Relaxed crystal structures

FeBeB (P-62m), relaxed in r2SCAN:
{"group": "P-62m", "cell": {"a": 5.177, "c": 2.951}, "sites": [["Fe", "3g", 0.5911, 0, 0.5], ["Be", "3f", 0.2458, 0, 0], ["B", "2c", "1/3", "2/3", 0], ["B", "1b", 0, 0, 0.5]]}

FeBeB (P4/nmm), relaxed in r2SCAN:
{"group": "P4/nmm", "origin": 2, "cell": {"a": 2.964, "c": 5.26}, "sites": [["Be", "2a", 0.75, 0.25, 0], ["Fe", "2c", 0.25, 0.25, 0.3432], ["B", "2c", 0.25, 0.25, 0.7336]]}
